Crystal record: Na4CuNCl2 (Immm)

Na4CuNCl2 was modelled from Li4CuNCl2 (Immm; itself a constructed crystal) by replacing Li by Na.

Our DFT code relaxed the cell in r2SCAN, with our DFT code's soft PAW datasets, plane waves to 500 eV, Gaussian smearing of 0.1 eV. That geometry also served for the hybrid HSE06 (VASP). A copy was also relaxed with PBEsol (our DFT code) and the machine-learned potential PET-OMat-S.

Computing times, on virtual CPUs of a shared AMD EPYC server
Method | k-points | One run
r2SCAN (our DFT code) | 11×11×11 | 2.9 min on 1 CPU
PBEsol (our DFT code) | 11×11×11 | 1.7 min on 1 CPU
r2SCAN+SOC (our DFT code) | 11×11×11 | 3.5 min on 6 CPUs
HSE12s (our DFT code) | 4×4×4 | 51 s on 2 CPUs
HSE06 (VASP) | 4×4×4 | not given
PET-OMat-S | n/a | under 1 s on 1 CPU
One run is the wall time to compute the 8-atom cell from scratch, at fixed geometry with those k-points, plus any analysis of its bands, orbitals and charges, which differs between methods. Semilocal runs correct the energies, forces and stresses of HSE12s (our DFT code) and HSE06 (VASP) for a coarse k-mesh, and a single run's time leaves them out.

The HSE06 k-mesh is coarse, which can put its gap about 0.05 eV off. The density of states is a broadened average over interpolated bands, and can be 20% or more from the value at the Fermi level itself.

{"space_group": "Immm (No. 71)", "abc_angstrom": [3.649, 6.896, 13.743], "angles": [90, 90, 90], "sites": [["Na", "8l", 0, 0.27, 0.371], ["N", "2b", 0.5, 0, 0], ["Cl", "4j", 0, 0.5, 0.198], ["Cu", "2a", 0, 0, 0]]}

At 0 K, r2SCAN finds no imaginary vibration at the zone centre.

Property | Method and value
Band gap (eV) | r2SCAN gives 0.18, HSE06 gives 1.01, PBEsol gives 0.00
Formation energy (eV/atom) | r2SCAN gives −1.032, PBEsol gives −0.888, PET-OMat-S gives −0.962
Volume per atom (Å³) | r2SCAN gives 21.61, PBEsol gives 21.59, PET-OMat-S gives 22.40
Bulk modulus (GPa) | PBEsol gives 32, PET-OMat-S gives 30
Density of states at E_F (states/eV per atom) | PBEsol gives 0.18
Shear modulus (GPa) | PBEsol gives 15, PET-OMat-S gives 15
Debye temperature from elasticity (K) | PBEsol gives 305, PET-OMat-S gives 304
Highest phonon at Γ (cm⁻¹) | r2SCAN gives 704, PBEsol gives 725, PET-OMat-S gives 686